Relaxed point defects in Ni5Si3 (P63/mcm)

Each is one defect in a periodic cell, named by the atoms that it adds and removes. Nearby atoms may have rearranged, and its site needn't be the most stable one. Unless it was free, the lattice is the bulk crystal's, which may come from another functional.

One interstitial S atom (Ni60SSi36), relaxed in r2SCAN with the lattice free:
97
Lattice="0 0 -9.3982 0 -11.5267 0 -9.9824 5.7634 0" pbc="T T T"
Si -2.011 -8.019 -8.26
Si -5.896 -5.776 -8.26
Si -2.011 -3.533 -8.26
Ni -0.856 -10.018 -8.245
Ni -4.154 -7.245 -8.244
Ni -8.204 -5.776 -8.245
Ni -1.609 -5.776 -8.244
Ni -4.154 -4.307 -8.244
Si -8.681 -3.56 -8.226
Ni -0.856 -1.534 -8.245
Si -2.537 -0.013 -8.226
Si -8.681 3.535 -8.226
Si -5.304 -2.314 -8.143
Si -9.291 -0.013 -8.143
Si -5.304 2.289 -8.143
Ni -7.532 -1.569 -8.005
Ni -4.836 -0.013 -8.005
Ni -7.532 1.544 -8.005
Ni -3.265 -9.612 -7.054
Ni -6.647 -7.659 -7.054
Ni -0.004 -7.729 -7.054
Ni -6.647 -3.894 -7.054
Ni -0.004 -3.823 -7.054
Ni -3.265 -1.941 -7.054
Si -1.262 -9.315 -5.868
Si -4.585 -7.992 -5.892
Ni -2.425 -7.301 -5.893
Si -7.392 -5.776 -5.868
Ni -5.066 -5.776 -5.893
Si -0.746 -5.776 -5.892
Ni -9.091 -4.271 -5.867
Ni -2.425 -4.251 -5.893
Si -4.585 -3.56 -5.892
Si -1.262 -2.237 -5.868
Ni -5.751 -1.54 -5.854
Ni -8.397 -0.013 -5.854
Ni -1.717 -0.013 -5.867
Ni -5.751 1.514 -5.854
Ni -9.091 4.245 -5.867
Si -7.935 -2.268 -5.822
Si -4.029 -0.013 -5.822
Si -7.935 2.242 -5.822
Ni -3.301 -9.616 -4.706
Ni -6.633 -7.692 -4.706
Ni -6.633 -3.861 -4.706
Ni -9.966 -1.937 -4.706
Ni -3.301 -1.937 -4.706
Ni -9.966 1.911 -4.706
Si -5.331 -2.268 -3.591
Ni -7.515 -1.54 -3.558
Si -9.237 -0.013 -3.591
Ni -4.869 -0.013 -3.558
Ni -7.515 1.514 -3.558
Si -5.331 2.242 -3.591
Ni -0.858 -10.015 -3.52
Si -2.021 -8.001 -3.544
Ni -4.175 -7.282 -3.546
Ni -8.2 -5.776 -3.52
Si -5.874 -5.776 -3.544
Ni -1.567 -5.776 -3.546
Ni -4.175 -4.271 -3.546
Si -8.681 -3.56 -3.521
Si -2.021 -3.552 -3.544
Ni -0.858 -1.538 -3.52
Si -2.537 -0.013 -3.521
Si -8.681 3.534 -3.521
Ni -3.279 -9.587 -2.358
Ni -6.619 -7.659 -2.358
Ni -0.019 -7.704 -2.358
Ni -6.619 -3.894 -2.358
Ni -0.019 -3.848 -2.358
Ni -3.279 -1.966 -2.358
Ni -5.734 -1.569 -1.408
Ni -8.43 -0.013 -1.408
Ni -5.734 1.544 -1.408
Si -7.962 -2.314 -1.27
Si -3.975 -0.013 -1.27
Si -7.962 2.289 -1.27
Si -1.273 -9.297 -1.152
Si -4.585 -7.992 -1.187
Ni -2.427 -7.297 -1.168
Si -7.37 -5.776 -1.152
Ni -5.062 -5.776 -1.168
Si -0.747 -5.776 -1.187
Ni -9.112 -4.307 -1.169
Ni -2.427 -4.255 -1.168
Si -4.585 -3.56 -1.187
Si -1.273 -2.256 -1.152
Ni -1.675 -0.013 -1.169
Ni -9.112 4.281 -1.169
Ni -6.633 -3.773 -0.007
Ni -9.889 -1.893 -0.007
Ni -3.377 -1.893 -0.007
S -6.633 -0.013 -0.007
Ni -9.889 1.867 -0.007
Ni -3.377 1.867 -0.007
Ni -6.633 3.747 -0.007
